Relaxed crystal structures

Cu3NiO6 (Cmmm), relaxed in r2SCAN:
{"group": "Cmmm", "cell": {"a": 7.075, "b": 9.487, "c": 2.897}, "sites": [["Cu", "2a", 0, 0, 0], ["Cu", "4f", 0.25, 0.25, 0.5], ["Ni", "2b", 0.5, 0, 0], ["O", "4j", 0, 0.3689, 0.5], ["O", "8p", 0.1872, 0.1285, 0]]}

Cu5O3 (P-3m1), relaxed in r2SCAN:
{"group": "P-3m1", "cell": {"a": 5.926, "c": 6.801}, "sites": [["Cu", "1a", 0, 0, 0], ["Cu", "3e", 0.5, 0, 0], ["Cu", "6i", 0.1716, 0.8284, 0.3453], ["O", "2c", 0, 0, 0.2676], ["O", "2d", "1/3", "2/3", 0.911], ["O", "2d", "1/3", "2/3", 0.4459]]}

Cu13NiO8 (Cm), relaxed in r2SCAN:
{"group": "Cm", "cell": {"a": 10.397, "b": 5.795, "c": 9.727, "beta": 107.84}, "sites": [["Ni", "2a", 0.4986, 0, -0.0014], ["Cu", "4b", 0.2543, 0.2446, -0.0008], ["O", "2a", 0.3161, 0, 0.925], ["O", "2a", 0.6866, 0, 0.0663], ["Cu", "2a", 0.7577, 0, 0.2633], ["Cu", "2a", 0.2493, 0, 0.2447], ["Cu", "4b", -0.0004, 0.2468, 0.2363], ["O", "2a", 0.0669, 0, 0.1687], ["O", "2a", 0.4369, 0, 0.3128], ["Cu", "2a", 0.504, 0, 0.5115], ["Cu", "2a", 0.0111, 0, 0.5287], ["Cu", "4b", 0.7566, 0.2539, 0.5293], ["O", "2a", 0.825, 0, 0.4603], ["O", "2a", 0.1926, 0, 0.6011], ["Cu", "2a", 0.7574, 0, 0.7722], ["Cu", "4b", 0.5051, 0.2548, 0.7805], ["O", "2a", 0.5704, 0, 0.7107], ["O", "2a", 0.9391, 0, 0.85]]}

Ni4O7 (P3m1), relaxed in r2SCAN:
{"group": "P3m1", "cell": {"a": 5.556, "c": 4.435}, "sites": [["Ni", "1a", 0, 0, 0], ["Ni", "3d", 0.4993, 0.5007, -0.0044], ["O", "3d", 0.1669, 0.8331, 0.2105], ["O", "3d", 0.8298, 0.1702, 0.7939], ["O", "1b", "1/3", "2/3", 0.7704]]}

Cu3NiO6 (P-3m1), relaxed in r2SCAN:
{"group": "P-3m1", "cell": {"a": 5.675, "c": 4.132}, "sites": [["Ni", "1a", 0, 0, 0], ["Cu", "3e", 0.5, 0, 0], ["O", "6i", 0.1701, 0.8299, 0.2134]]}

CuNi3O5 (Cm), relaxed in r2SCAN:
{"group": "Cm", "cell": {"a": 9.977, "b": 5.781, "c": 9.681, "beta": 110.62}, "sites": [["Cu", "2a", 0, 0, 0], ["Cu", "4b", 0.2491, 0.2497, 0.9997], ["Ni", "2a", 0.0693, 0, 0.7174], ["Ni", "2a", 0.1502, 0, 0.4527], ["Ni", "2a", 0.495, 0, 0.9874], ["Ni", "2a", 0.5692, 0, 0.7165], ["Ni", "2a", 0.637, 0, 0.4276], ["Ni", "4b", 0.3193, 0.2531, 0.7179], ["Ni", "4b", 0.3937, 0.2518, 0.4417], ["O", "2a", 0.2854, 0, 0.8641], ["O", "2a", 0.3541, 0, 0.5963], ["O", "2a", 0.4307, 0, 0.3466], ["O", "2a", 0.6882, 0, 0.0913], ["O", "2a", 0.7707, 0, 0.8217], ["O", "2a", 0.8636, 0, 0.5738], ["O", "2a", 0.9591, 0, 0.3449], ["O", "4b", 0.0356, 0.2499, 0.8613], ["O", "4b", 0.1045, 0.2392, 0.5806], ["O", "4b", 0.198, 0.2293, 0.3487], ["O", "4b", 0.452, 0.2357, 0.0907]]}

CuNi3O7 (Cm), relaxed in HSE06:
{"group": "Cm", "cell": {"a": 9.817, "b": 5.605, "c": 5.227, "beta": 87.69}, "sites": [["Ni", "2a", 0, 0, 0], ["Cu", "2a", 0.4983, 0, 0.0056], ["Ni", "4b", 0.2473, 0.2581, 0.9864], ["O", "2a", 0.828, 0, 0.1682], ["O", "4b", 0.0806, 0.2551, 0.1679], ["O", "2a", 0.6926, 0, 0.7454], ["O", "2a", 0.1718, 0, 0.8297], ["O", "4b", 0.9197, 0.2588, 0.8349]]}

Ni9Cu3O (P-31m), relaxed in r2SCAN:
{"group": "P-31m", "cell": {"a": 4.349, "c": 16.811}, "sites": [["Ni", "2e", 0, 0, 0.3173], ["Ni", "4h", "1/3", "2/3", 0.3174], ["Ni", "6k", 0.321, 0, 0.0803], ["Ni", "6k", 0.3292, 0, 0.8007], ["Cu", "6k", 0.3336, 0, 0.4384], ["O", "2c", "1/3", "2/3", 0]]}

Ni5Cu12O (P-4m2), relaxed in r2SCAN:
{"group": "P-4m2", "cell": {"a": 3.559, "c": 31.651}, "sites": [["O", "2g", 0, 0.5, 0.0273], ["Ni", "2e", 0, 0, 0.0513], ["Cu", "2f", 0.5, 0.5, 0.052], ["Ni", "2g", 0, 0.5, 0.1085], ["Ni", "2g", 0, 0.5, 0.8922], ["Ni", "2e", 0, 0, 0.1604], ["Ni", "2f", 0.5, 0.5, 0.1604], ["Cu", "2g", 0, 0.5, 0.216], ["Cu", "2g", 0, 0.5, 0.784], ["Cu", "2e", 0, 0, 0.2727], ["Cu", "2f", 0.5, 0.5, 0.2727], ["Cu", "2g", 0, 0.5, 0.3294], ["Cu", "2g", 0, 0.5, 0.6706], ["Cu", "2e", 0, 0, 0.3863], ["Cu", "2f", 0.5, 0.5, 0.3863], ["Cu", "2g", 0, 0.5, 0.4431], ["Cu", "2g", 0, 0.5, 0.5568], ["Cu", "1d", 0, 0, 0.5], ["Cu", "1c", 0.5, 0.5, 0.5]]}

Ni10Cu8O (P-3m1), relaxed in r2SCAN:
{"group": "P-3m1", "cell": {"a": 5, "c": 19.238}, "sites": [["O", "2d", "1/3", "2/3", 0.018], ["Cu", "6i", 0.1606, 0.8394, 0.0797], ["Cu", "2d", "1/3", "2/3", 0.9185], ["Cu", "2c", 0, 0, 0.1859], ["Cu", "6i", 0.5006, 0.4994, 0.1881], ["Ni", "2d", "1/3", "2/3", 0.2932], ["Ni", "6i", 0.834, 0.166, 0.2941], ["Ni", "2d", "1/3", "2/3", 0.6032], ["Ni", "6i", 0.1668, 0.8332, 0.3966], ["Ni", "1b", 0, 0, 0.5], ["Ni", "3f", 0.5, 0, 0.5]]}

Ni6Cu12O (P21/m), relaxed in r2SCAN:
{"group": "P2_1/m", "cell": {"a": 4.346, "b": 5.021, "c": 19.463, "beta": 90.64}, "sites": [["O", "2e", 0.8072, 0.25, 0.0181], ["Cu", "4f", 0.6427, 0.9932, 0.0818], ["Cu", "2e", 0.154, 0.25, 0.0827], ["Cu", "2e", 0.8526, 0.25, 0.92], ["Cu", "4f", -0.0139, -0.0018, 0.1877], ["Cu", "2e", 0.4829, 0.25, 0.1878], ["Cu", "2e", 0.5149, 0.25, 0.8143], ["Cu", "4f", 0.3246, -0.0011, 0.2941], ["Cu", "2e", 0.8237, 0.25, 0.2936], ["Cu", "2e", 0.1768, 0.25, 0.706], ["Ni", "4f", 0.6621, 0.0003, 0.3989], ["Ni", "2e", 0.1622, 0.25, 0.3984], ["Ni", "2e", 0.839, 0.25, 0.6011], ["Ni", "2c", 0, 0, 0.5], ["Ni", "2e", 0.5004, 0.25, 0.4999]]}
